Relaxed structures: W(110) on TaN-ended Ta2N(11−21) (ε-Fe2N structure)

The metal film is strained to fit the substrate, and the learned potential PET-MAD placed it. DFT then relaxed the substrate's upper half and the film's two nearest planes, with the rest of the film rigid.

The substrate's slab alone (24 N and 48 Ta atoms), relaxed in r2SCAN+rVV10:
72
Lattice="7.2167 0 0 -2.8489 14.1494 0 0 0 28.1948" pbc="T T F"
N 6.233 2.823 5.509
N 2.696 5.732 5.5
N 4.808 9.898 5.509
N 1.272 12.807 5.5
N 2.428 1.993 6.25
N -0.888 6.657 6.272
Ta 1.23 6.898 6.319
N 1.003 9.068 6.25
N -2.313 13.731 6.272
Ta -0.195 13.973 6.319
Ta 4.594 2.221 6.433
Ta -0.627 4.531 6.443
Ta 3.169 9.295 6.433
Ta -2.051 11.605 6.443
Ta 0.334 1.699 6.528
Ta -1.09 8.774 6.528
Ta 2.252 4.109 6.603
Ta 4.216 6.408 6.634
Ta 0.828 11.184 6.603
Ta 2.791 13.482 6.634
N 4.171 0.513 7.636
N 2.747 7.588 7.636
Ta 4.566 4.19 8.512
Ta 3.141 11.264 8.512
Ta 2.63 1.798 8.577
Ta -0.744 6.535 8.568
Ta 1.205 8.873 8.577
Ta -2.169 13.609 8.568
N 2.437 3.913 8.749
N 1.012 10.988 8.749
Ta 5.608 1.317 8.951
Ta 0.323 3.675 8.95
Ta 2.253 6.033 8.95
Ta 4.183 8.392 8.951
Ta -1.102 10.75 8.95
Ta 0.828 13.107 8.95
N 2.186 0.202 9.929
N 6.064 4.921 9.909
N 0.762 7.277 9.929
N 4.639 11.996 9.909
Ta 0.672 1.397 10.906
Ta 2.636 3.751 10.883
Ta 4.545 6.093 10.89
Ta -0.752 8.472 10.906
Ta 1.211 10.826 10.883
Ta 3.121 13.168 10.89
N 5.786 1.165 11.14
N 4.362 8.239 11.14
Ta 5.628 3.311 11.245
Ta 4.204 10.386 11.245
Ta 3.678 0.937 11.301
Ta 0.318 5.659 11.281
Ta 2.253 8.011 11.301
Ta -1.107 12.733 11.281
N 2.136 2.181 12.268
N 0.711 9.256 12.268
Ta 6.002 1.037 13.228
Ta 0.628 3.438 13.153
Ta 2.575 5.771 13.171
Ta 4.577 8.111 13.228
Ta -0.796 10.513 13.153
Ta 1.151 12.846 13.171
Ta 1.605 0.533 13.449
Ta 3.693 3.016 13.411
Ta 5.526 5.312 13.439
Ta 0.181 7.608 13.449
Ta 2.268 10.091 13.411
Ta 4.101 12.387 13.439
N 5.766 3.152 13.602
N 0.449 5.518 13.586
N 4.342 10.226 13.602
N -0.975 12.593 13.586

The strained film alone (60 W atoms), relaxed in r2SCAN+rVV10:
60
Lattice="7.2167 0 0 -2.8489 14.1494 0 0 0 28.1948" pbc="T T F"
W 1.13 0.002 15.726
W 3.827 0.945 15.726
W 6.524 1.889 15.726
W 2.004 2.832 15.726
W 4.701 3.775 15.726
W 0.181 4.718 15.726
W 2.878 5.662 15.726
W 5.574 6.605 15.726
W 1.054 7.548 15.726
W 3.751 8.492 15.726
W -0.769 9.435 15.726
W 1.928 10.378 15.726
W 4.625 11.322 15.726
W 0.105 12.265 15.726
W 2.801 13.208 15.726
W 6.091 0.476 17.929
W 1.571 1.419 17.929
W 4.268 2.362 17.929
W -0.252 3.306 17.929
W 2.444 4.249 17.929
W 5.141 5.192 17.929
W 0.621 6.136 17.929
W 3.318 7.079 17.929
W -1.202 8.022 17.929
W 1.495 8.965 17.929
W 4.191 9.909 17.929
W -0.328 10.852 17.929
W 2.368 11.795 17.929
W -2.152 12.739 17.929
W 0.545 13.682 17.929
W 1.135 0.004 20.199
W 3.832 0.947 20.199
W 6.529 1.89 20.199
W 2.009 2.833 20.199
W 4.706 3.777 20.199
W 0.186 4.72 20.199
W 2.882 5.663 20.199
W 5.579 6.607 20.199
W 1.059 7.55 20.199
W 3.756 8.493 20.199
W -0.764 9.437 20.199
W 1.933 10.38 20.199
W 4.63 11.323 20.199
W 0.11 12.266 20.199
W 2.806 13.21 20.199
W 6.092 0.475 22.435
W 1.572 1.419 22.435
W 4.269 2.362 22.435
W -0.251 3.305 22.435
W 2.446 4.248 22.435
W 5.142 5.192 22.435
W 0.622 6.135 22.435
W 3.319 7.078 22.435
W -1.201 8.022 22.435
W 1.496 8.965 22.435
W 4.193 9.908 22.435
W -0.327 10.851 22.435
W 2.37 11.795 22.435
W -2.15 12.738 22.435
W 0.546 13.681 22.435
